Relaxed point defects in Zn3P2S8 (P-4n2)

Each is one defect in a periodic cell, named by the atoms that it adds and removes. Nearby atoms may have rearranged, and its site needn't be the most stable one. Unless it was free, the lattice is the bulk crystal's, which may come from another functional.

Zn in place of one S atom (P8S31Zn13, charge +2), loosely relaxed in r2SCAN:
52
Lattice="-7.8315 -7.8315 0 7.8315 -7.8315 0 0 -7.8315 9.1005" pbc="T T T"
Zn -0.036 -7.79 0.007
Zn 0.048 -3.847 0.024
Zn -0.253 -11.834 0.253
S -2.291 -11.252 1.073
S -5.864 -7.59 1.078
S 2.075 -4.117 1.058
S -2.013 -3.671 1.077
S 5.899 -7.974 1.245
S -2.049 -7.8 1.203
S 1.957 -7.597 1.224
S 1.034 -12.276 2.203
P 5.932 -9.838 2.17
P -2.024 -9.632 2.232
P 1.893 -5.747 2.211
P 1.651 -14.191 2.717
S -0.105 -17.632 3.218
S -4.088 -13.646 3.206
S 4.17 -9.799 3.254
S -3.83 -9.647 3.304
S 3.618 -13.836 3.369
S -0.383 -9.367 3.362
S 0.266 -5.935 3.371
Zn 0.129 -11.414 4.213
Zn 0.301 -15.56 4.261
Zn -3.931 -15.611 4.517
Zn 3.914 -11.798 4.514
Zn -3.884 -11.681 4.461
Zn 0.007 -3.964 4.482
Zn 4.055 -15.662 4.778
S -1.74 -15.387 5.475
S -1.805 -11.932 5.549
S 1.868 -8.034 5.567
S 1.944 -11.51 5.717
S 5.882 -11.881 5.785
S -5.848 -11.497 5.782
S -1.759 -7.533 5.771
S 1.982 -15.814 5.91
P -1.89 -13.686 6.65
P 2.009 -9.666 6.732
P 2.031 -17.613 6.945
P 5.845 -13.694 6.852
S -3.636 -13.611 7.622
S 0.151 -9.763 7.705
S -0.141 -13.67 7.751
S -0.142 -21.446 7.868
S -4.199 -17.669 7.898
S 0.224 -17.674 7.964
S 3.714 -17.711 8.013
S 4.204 -13.511 7.99
Zn -3.846 -15.59 8.812
Zn 3.886 -15.586 8.948
Zn -0.015 -7.842 9

Zn in place of one S atom (P8S31Zn13, charge +4), loosely relaxed in r2SCAN:
52
Lattice="-7.8315 -7.8315 0 7.8315 -7.8315 0 0 -7.8315 9.1005" pbc="T T T"
Zn 0.078 -11.699 0.184
Zn -0.148 -15.181 0.588
Zn -0.245 -4.432 0.553
S -2.231 -3.62 1.084
S 2.124 -12.037 1.199
S -2.03 -11.549 1.176
S 1.933 -4.191 1.191
S -1.965 -8.031 1.271
S -5.842 -7.705 1.337
S 1.947 -7.712 1.304
S 5.714 -8.034 1.383
P -1.958 -9.864 2.238
P 1.973 -13.676 2.331
P 5.893 -9.895 2.331
P 1.928 -5.882 2.258
S 3.803 -13.782 3.346
S -4.134 -13.698 3.323
S -3.704 -9.795 3.34
S -0.155 -9.828 3.286
S -0.277 -17.561 3.426
S 4.054 -9.84 3.366
S 0.152 -5.933 3.353
S 0.305 -13.905 3.453
Zn -0.166 -11.887 4.371
Zn -3.706 -15.642 4.517
Zn 4.015 -11.846 4.545
Zn -7.789 -11.702 4.54
Zn -3.92 -11.735 4.633
Zn -0.084 -7.905 4.565
Zn 3.844 -15.705 4.729
S 1.808 -15.974 5.703
S -1.829 -15.459 5.767
S 1.92 -11.526 5.831
S 5.909 -12.012 5.879
S -1.932 -11.925 5.867
S -5.877 -11.635 5.864
S 1.951 -8.006 5.89
S -1.936 -7.751 5.939
P 2.443 -9.787 6.611
P 1.998 -17.608 6.855
P -2.013 -13.784 6.866
P 5.833 -13.774 6.975
S 0.144 -17.684 7.837
S -0.137 -21.549 7.928
S -0.159 -13.73 7.867
S 3.635 -17.787 7.996
S -3.665 -13.562 7.984
S 4.15 -13.648 8.025
S -4.137 -17.746 8.081
Zn 3.873 -15.742 8.961
Zn -3.921 -15.556 9.026
Zn 0.002 -15.737 9.063

Zn in place of one S atom (P8S31Zn13, charge -2), relaxed in r2SCAN:
52
Lattice="-7.8315 -7.8315 0 7.8315 -7.8315 0 0 -7.8315 9.1005" pbc="T T T"
Zn -7.532 -7.929 0.02
Zn 0.018 -7.826 0.032
Zn 0.083 -3.855 0.047
Zn 0.025 -11.656 0.132
S -2.183 -11.329 0.978
S 2.128 -4.091 1.128
S -1.942 -3.723 1.148
S 5.956 -8.123 1.161
S -1.976 -8.011 1.215
S 2.044 -7.592 1.241
S -5.76 -8.006 1.271
S 1.551 -12.161 1.634
P 1.963 -5.748 2.225
P 6.003 -9.898 2.282
P -1.93 -9.755 2.325
Zn -1.678 -13.221 2.375
P 0.508 -13.548 2.899
S 3.814 -13.783 3.273
S -3.993 -13.666 3.319
S 4.195 -9.855 3.302
S -0.192 -17.525 3.433
S -3.717 -9.736 3.375
S 0.355 -5.94 3.404
S -0.314 -9.655 3.47
Zn -0.028 -11.853 4.343
Zn 4.055 -11.996 4.486
Zn 0.042 -3.903 4.463
Zn -3.793 -15.795 4.725
Zn 4.089 -15.448 4.664
Zn -3.835 -11.668 4.653
S -1.715 -15.244 5.525
S 2.005 -11.574 5.648
S 1.925 -8.098 5.58
S 2.004 -15.893 5.748
S -5.842 -11.546 5.844
S 6.001 -11.965 5.879
S -1.745 -7.665 5.853
S -1.92 -11.838 5.958
P 2.099 -9.8 6.678
P -2.006 -13.725 6.835
P 2.049 -17.534 6.866
P 5.958 -13.802 6.893
S -3.998 -17.738 7.668
S 0.266 -9.841 7.695
S 0.175 -17.583 7.812
S -3.653 -13.722 7.949
S -0.157 -13.694 7.858
S -0.117 -21.531 7.969
S 4.265 -13.618 8.005
S 3.609 -17.808 8.109
Zn 4.001 -15.704 8.915
Zn -4.072 -15.815 8.981

Zn in place of one S atom (P8S31Zn13, charge -4), loosely relaxed in r2SCAN:
52
Lattice="-7.8315 -7.8315 0 7.8315 -7.8315 0 0 -7.8315 9.1005" pbc="T T T"
Zn -0.061 -15.591 -0.001
Zn 0.056 -11.773 0.112
Zn 0.07 -7.78 0.111
Zn -0.029 -3.816 0.184
S -2.084 -11.354 0.966
S 2.021 -12.18 1.14
S -5.861 -7.778 1.12
S 2.111 -4.128 1.183
S -1.904 -7.999 1.306
S 2.083 -7.553 1.315
S 5.944 -7.316 1.286
S -1.802 -4.238 1.552
P 5.884 -10.08 2.109
P -1.809 -9.803 2.321
P 1.815 -13.878 2.37
P 1.992 -5.739 2.359
Zn -1.549 -13.278 2.51
S 3.854 -13.893 3.031
S -0.332 -17.51 3.401
S 4.05 -9.925 3.388
S -3.645 -9.804 3.358
S -4.038 -13.66 3.453
S -0.202 -9.846 3.453
S 0.423 -5.948 3.571
Zn -0.14 -12.316 4.11
Zn 3.557 -11.956 4.411
Zn 0.009 -3.825 4.394
Zn 3.928 -15.55 4.632
Zn -3.815 -11.711 4.738
Zn -3.875 -15.893 4.819
S 1.664 -12.596 5.399
S 5.794 -11.944 5.598
S -1.785 -15.308 5.685
S -1.859 -7.562 5.7
S 1.946 -15.763 5.8
S -5.811 -11.48 5.909
S -1.919 -11.863 6.03
S 2.002 -7.778 5.951
P 5.82 -13.661 6.726
P 1.986 -9.736 6.68
P 2.122 -17.453 6.893
P -2 -13.719 6.918
S -0.169 -21.42 7.7
S 4.131 -13.455 7.788
S -4.171 -17.737 7.905
S 0.289 -17.557 7.924
S -0.168 -13.688 7.949
S 0.124 -9.736 7.936
S 3.747 -17.526 8.086
S -3.628 -13.632 8.072
Zn -3.956 -15.738 8.901
Zn 4.105 -15.39 9.037

Zn in place of one S atom (P8S31Zn13, charge +3, atomic moments summing to 0.6 μB), loosely relaxed in r2SCAN:
52
Lattice="-7.8315 -7.8315 0 7.8315 -7.8315 0 0 -7.8315 9.1005" pbc="T T T"
Zn 0.085 -11.701 0.189
Zn -0.214 -4.419 0.528
Zn -0.127 -15.194 0.559
S -2.206 -3.619 1.076
S 2.138 -12.036 1.178
S -2.01 -11.547 1.184
S 1.967 -4.188 1.171
S -1.967 -8.045 1.272
S -5.835 -7.699 1.333
S 1.961 -7.708 1.293
S 5.733 -8.041 1.357
P 1.969 -13.671 2.323
P -1.936 -9.869 2.256
P 5.898 -9.892 2.33
P 1.946 -5.873 2.251
S 3.795 -13.754 3.344
S -4.128 -13.725 3.327
S -3.696 -9.807 3.345
S -0.159 -9.821 3.329
S 0.154 -5.917 3.319
S -0.264 -17.561 3.418
S 0.282 -13.867 3.41
S 4.07 -9.84 3.358
Zn -0.031 -11.87 4.495
Zn -7.79 -11.706 4.533
Zn -3.82 -15.696 4.617
Zn -3.892 -11.762 4.622
Zn 3.93 -11.807 4.6
Zn -0.011 -7.874 4.597
Zn 3.858 -15.69 4.693
S 1.823 -15.963 5.69
S -1.846 -15.453 5.738
S 1.928 -11.564 5.824
S 1.965 -7.995 5.825
S 5.904 -12.008 5.856
S -1.923 -11.943 5.876
S -5.864 -11.63 5.85
S -1.929 -7.73 5.914
P 2.008 -17.601 6.837
P -2.016 -13.8 6.868
P 2.06 -9.785 6.866
P 5.836 -13.763 6.956
S 0.161 -17.684 7.831
S -0.14 -21.54 7.918
S -0.157 -13.751 7.868
S 3.646 -17.778 7.977
S -4.142 -17.734 8.009
S -3.649 -13.587 8.009
S 4.156 -13.639 8.014
Zn 3.884 -15.731 8.951
Zn -3.933 -15.636 8.974
Zn -0.002 -15.745 9.079

Zn in place of one S atom (P8S31Zn13, charge -1, atomic moments summing to 0.6 μB), loosely relaxed in r2SCAN:
52
Lattice="-7.8315 -7.8315 0 7.8315 -7.8315 0 0 -7.8315 9.1005" pbc="T T T"
Zn 0.009 -11.646 0.034
Zn -4.145 -7.798 0.027
Zn 0.004 -7.848 0.035
Zn 0.06 -3.889 0.086
S -2.136 -11.418 1.025
S 2.13 -4.15 1.11
S 5.904 -8.085 1.16
S -1.981 -3.685 1.15
S -1.977 -8.049 1.254
S 2.027 -7.638 1.257
S -5.946 -7.795 1.384
S 1.651 -12.012 1.49
Zn -1.488 -13.524 2.176
P 1.964 -5.792 2.237
P 5.98 -9.882 2.307
P -1.916 -9.819 2.339
P 0.794 -13.457 2.724
S -3.99 -13.707 3.304
S 3.765 -13.731 3.284
S -3.722 -9.763 3.348
S 4.174 -9.827 3.319
S -0.205 -17.513 3.432
S 0.358 -5.959 3.424
S -0.299 -9.718 3.498
Zn 0.201 -11.87 4.361
Zn 4.076 -11.945 4.505
Zn 0.047 -3.905 4.454
Zn 4.065 -15.453 4.63
Zn -3.834 -11.703 4.616
Zn -3.849 -15.744 4.723
S -1.772 -15.365 5.627
S 1.897 -8.11 5.635
S 1.994 -15.887 5.703
S -1.849 -11.966 5.803
S -5.834 -11.554 5.823
S 2.084 -11.582 5.783
S -1.767 -7.645 5.811
S 5.997 -11.941 5.879
P 2.056 -17.531 6.823
P -2.002 -13.769 6.843
P 2.083 -9.769 6.784
P 5.938 -13.791 6.866
S 0.212 -9.852 7.73
S 0.177 -17.571 7.765
S -0.118 -21.538 7.926
S -4.106 -17.655 7.921
S -0.166 -13.714 7.874
S 3.631 -17.783 8.049
S -3.649 -13.633 7.97
S 4.271 -13.595 8.012
Zn 3.923 -15.68 8.889
Zn -7.635 -15.773 9.084

Zn in place of one P atom (P7S32Zn13, charge -3), relaxed in r2SCAN:
52
Lattice="-7.8315 -7.8315 0 7.8315 -7.8315 0 0 -7.8315 9.1005" pbc="T T T"
Zn -7.686 -7.879 0.016
Zn 0.002 -3.892 0.096
Zn 0.106 -11.666 0.277
S 2.129 -11.803 1
S -2.052 -11.46 1.102
S 2.055 -4.154 1.144
S -2.046 -3.649 1.113
S -1.984 -8.045 1.215
S 5.891 -8.041 1.227
S -5.846 -7.943 1.251
S 1.962 -7.637 1.26
Zn 1.883 -13.641 2.272
P -1.909 -9.842 2.278
P 5.93 -9.845 2.274
P 1.889 -5.806 2.275
S -4.113 -13.708 3.293
S 4.026 -13.728 3.287
S -3.712 -9.765 3.33
S 4.127 -9.805 3.323
S -0.266 -17.533 3.435
S 0.222 -5.958 3.386
S 0.046 -13.87 3.55
S -0.299 -9.688 3.463
Zn -0.072 -11.848 4.274
Zn 3.967 -11.893 4.528
Zn -0.025 -3.917 4.458
Zn -3.906 -11.727 4.573
Zn -3.927 -15.687 4.686
Zn 3.963 -15.496 4.657
S 1.847 -15.877 5.574
S 1.941 -11.558 5.693
S 1.843 -8.092 5.661
S -1.941 -15.437 5.791
S -5.887 -11.528 5.8
S -1.844 -7.647 5.834
S -2.015 -11.926 5.889
S 5.933 -11.946 5.889
P 2.01 -17.477 6.77
P 2.043 -9.788 6.752
P -2.098 -13.758 6.879
P 5.872 -13.793 6.896
S -4.1 -17.738 7.812
S 0.175 -17.559 7.76
S 0.199 -9.848 7.758
S 3.686 -17.628 7.865
S -0.22 -13.687 7.853
S -0.19 -21.516 7.952
S 4.177 -13.584 7.985
S -3.698 -13.596 8.073
Zn -4.075 -15.714 8.987
Zn 3.938 -15.641 8.97
Zn -0.021 -15.67 9.079

Zn in place of one P atom (P7S32Zn13, charge -2, atomic moments summing to 0.7 μB), relaxed in r2SCAN:
52
Lattice="-7.8315 -7.8315 0 7.8315 -7.8315 0 0 -7.8315 9.1005" pbc="T T T"
Zn -7.693 -7.896 0.008
Zn 0.004 -3.897 0.092
Zn -0.036 -11.719 0.261
S -2.171 -11.376 1.08
S 2.046 -4.145 1.14
S -2.038 -3.686 1.132
S 5.902 -8.073 1.222
S -5.8 -7.985 1.175
S -2.015 -7.984 1.201
S 1.947 -7.624 1.258
S 1.862 -11.745 1.364
Zn 2.057 -13.822 2.283
P 5.951 -9.869 2.276
P -1.963 -9.781 2.274
P 1.877 -5.792 2.274
S -0.036 -13.578 3.145
S -4.124 -13.696 3.289
S 4.154 -9.818 3.329
S -3.759 -9.732 3.347
S -0.237 -17.544 3.424
S 4.054 -13.778 3.379
S 0.22 -5.956 3.398
S -0.36 -9.585 3.461
Zn -0.031 -11.716 4.305
Zn 3.984 -11.886 4.545
Zn -0.014 -3.923 4.464
Zn -3.902 -11.718 4.561
Zn -3.895 -15.686 4.675
Zn 4.037 -15.576 4.738
S -1.826 -15.328 5.61
S 1.859 -8.111 5.626
S 1.931 -15.861 5.715
S 1.939 -11.592 5.679
S -5.883 -11.527 5.813
S 5.945 -11.959 5.904
S -1.982 -11.881 5.869
S -1.786 -7.669 5.9
P 2.042 -9.8 6.721
P 1.99 -17.518 6.839
P -2.06 -13.734 6.814
P 5.884 -13.793 6.925
S -4.081 -17.785 7.747
S 0.213 -9.855 7.744
S 0.135 -17.594 7.782
S -0.22 -13.685 7.838
S -3.716 -13.668 7.937
S -0.161 -21.513 7.973
S 3.597 -17.744 8.031
S 4.194 -13.607 8.016
Zn -4.006 -15.777 8.915
Zn 3.933 -15.678 8.979
Zn -0.032 -15.674 9.084

P in place of one Zn atom (P9S32Zn11, charge +3), relaxed in r2SCAN:
52
Lattice="-7.8315 -7.8315 0 7.8315 -7.8315 0 0 -7.8315 9.1005" pbc="T T T"
P -0.01 -11.76 0.022
Zn 0.01 -7.654 0.14
Zn -0.024 -0.145 0.116
Zn 0.004 -3.913 0.157
S 1.83 -11.987 0.988
S -1.821 -11.564 1.013
S -2.069 -3.671 1.148
S -1.966 -8.024 1.247
S 2.079 -4.146 1.155
S 5.823 -7.989 1.253
S -5.875 -7.657 1.25
S 2.007 -7.658 1.25
P 1.77 -13.749 2.316
P -1.766 -9.752 2.327
P 5.895 -9.845 2.268
P 1.937 -5.805 2.27
S -4.041 -13.747 3.243
S 3.618 -13.64 3.241
S -3.619 -9.852 3.239
S 4.034 -9.744 3.234
S -0.294 -17.479 3.415
S 0.125 -13.798 3.404
S -0.12 -9.708 3.407
S 0.288 -6.002 3.406
Zn 0.003 -3.908 4.285
Zn -3.84 -11.843 4.532
Zn 0.002 -11.754 4.545
Zn 3.845 -11.643 4.529
Zn -3.915 -15.668 4.697
Zn 3.91 -15.664 4.701
S 1.825 -16.065 5.728
S -1.847 -15.426 5.713
S 1.861 -8.039 5.738
S -1.838 -7.449 5.726
S 5.844 -11.827 5.751
S -5.843 -11.67 5.761
S -1.938 -11.926 5.863
S 1.946 -11.55 5.851
P 2.181 -17.73 6.779
P 5.645 -13.602 6.764
P -1.997 -13.782 6.851
P 1.997 -9.702 6.853
S -0.136 -13.689 7.822
S 0.138 -9.791 7.821
S -0.203 -21.347 7.924
S 4.06 -13.539 7.942
S 0.183 -17.832 7.963
S 3.759 -17.782 7.966
S -4.199 -17.742 8.01
S -3.628 -13.593 8.016
Zn -3.921 -15.667 8.866
Zn 3.917 -15.654 8.924

P in place of one Zn atom (P9S32Zn11, charge +2, atomic moments summing to 0.7 μB), loosely relaxed in r2SCAN:
52
Lattice="-7.8315 -7.8315 0 7.8315 -7.8315 0 0 -7.8315 9.1005" pbc="T T T"
P 0.037 -11.632 0.046
Zn 0.015 -7.666 0.164
Zn 0.034 -3.924 0.196
S -1.816 -11.428 1.018
S 1.868 -11.799 1.135
S -5.953 -7.544 1.147
S 2.117 -4.186 1.152
S -2.043 -3.677 1.169
S -1.981 -7.959 1.304
S 5.845 -8.012 1.274
S 2.012 -7.668 1.303
P 1.74 -13.646 2.253
P 5.939 -9.85 2.292
P -1.807 -9.728 2.346
P 1.958 -5.816 2.306
S 3.583 -13.634 3.199
S -3.7 -9.864 3.195
S -4.034 -13.738 3.303
S 4.096 -9.758 3.293
S -0.247 -17.501 3.431
S 0.103 -13.76 3.366
S 0.311 -5.997 3.441
S -0.184 -9.665 3.476
Zn -0.008 -3.921 4.356
Zn 0.004 -11.742 4.529
Zn 3.764 -15.671 4.584
Zn -3.871 -11.803 4.571
Zn 3.895 -11.695 4.552
Zn -3.897 -15.673 4.73
S -1.989 -7.619 5.528
S 1.772 -15.987 5.736
S -1.837 -15.414 5.741
S 1.868 -8.103 5.724
S 5.878 -11.964 5.761
S -5.869 -11.609 5.823
S 1.967 -11.593 5.849
S -1.939 -11.917 5.873
P 5.75 -13.824 6.706
P 2.128 -17.637 6.815
P -2.003 -13.765 6.871
P 2.02 -9.754 6.861
S -0.161 -21.749 7.56
S 0.174 -9.859 7.839
S -0.15 -13.679 7.861
S -4.165 -17.744 8.011
S 3.744 -17.739 7.956
S 0.229 -17.646 7.991
S -3.645 -13.59 8.017
S 4.203 -13.615 7.959
Zn -3.928 -15.665 8.908
Zn 3.919 -15.661 8.974
Zn -0.117 -7.909 9.038
